Relaxed point defects in LaZr2N4 (Pnma)

Each is one defect in a periodic cell, named by the atoms that it adds and removes. Nearby atoms may have rearranged, and its site needn't be the most stable one. Unless it was free, the lattice is the bulk crystal's, which may come from another functional.

One N vacancy (La12N47Zr24), relaxed in r2SCAN:
83
Lattice="9.8961 0 0 0 9.9778 0 0 0 11.6438" pbc="T T T"
N 6.172 0.849 0.222
N 6.191 4.171 0.246
N 6.175 7.493 0.234
N 9.246 0.718 0.889
N 9.16 4.15 0.922
N 9.246 7.614 0.913
Zr 0.92 9.153 0.913
Zr 4.221 0.88 1.196
Zr 0.81 2.478 1.189
Zr 0.807 5.834 1.214
Zr 4.219 7.483 1.226
Zr 4.217 4.185 1.266
La 7.338 9.153 1.577
La 7.375 2.504 1.691
La 7.382 5.823 1.721
N 2.1 0.818 1.882
N 2.094 7.525 1.944
N 2.099 4.171 1.956
N 4.755 2.505 2.491
N 4.764 5.851 2.499
N 4.75 9.175 2.46
N 9.798 2.419 3.321
N 9.705 5.839 3.304
N 7.013 0.849 3.827
N 7.023 7.525 3.845
La 2.648 9.238 3.791
N 7.043 4.165 3.919
La 2.522 2.594 3.955
La 2.474 5.896 4.012
Zr 8.89 1.049 4.519
Zr 5.718 2.56 4.537
Zr 9.228 4.106 4.483
Zr 5.701 5.787 4.545
Zr 5.711 9.133 4.526
Zr 8.904 7.159 4.582
N 4.092 0.851 4.91
N 4.19 4.195 4.876
N 4.154 7.539 4.892
N 0.246 9.11 5.175
N 1.017 8.017 5.351
N 1.196 4.183 5.58
N 8.996 9.205 5.909
N 8.754 2.412 6.003
N 8.681 5.827 6.048
N 5.829 9.161 6.634
N 5.71 2.512 6.664
N 5.683 5.831 6.678
Zr 4.235 0.894 7.018
Zr 4.111 4.204 7.006
Zr 4.219 7.504 7.014
Zr 0.734 5.722 7.149
Zr 0.741 2.639 7.195
Zr 0.814 9.069 7.514
La 7.427 0.855 7.636
N 2.832 2.451 7.6
La 7.364 4.156 7.56
N 2.831 5.913 7.58
La 7.388 7.455 7.666
N 2.869 9.17 7.722
N 0.138 0.872 8.264
N 0.199 4.181 8.35
N 0.141 7.402 8.362
N 5.157 0.853 9.085
N 5.08 4.174 9.083
N 5.16 7.48 9.082
N 7.815 2.501 9.673
N 7.809 5.825 9.69
N 7.818 9.15 9.678
La 2.567 0.884 9.824
La 2.519 4.165 9.922
La 2.577 7.423 9.851
Zr 5.694 2.518 10.32
Zr 5.696 5.812 10.341
Zr 5.674 9.157 10.3
Zr 9.115 0.87 10.378
Zr 9.1 7.448 10.41
Zr 9.084 4.162 10.457
N 0.818 9.147 10.523
N 0.724 2.5 10.728
N 0.719 5.811 10.768
N 3.734 2.527 11.347
N 3.695 9.148 11.313
N 3.736 5.817 11.364
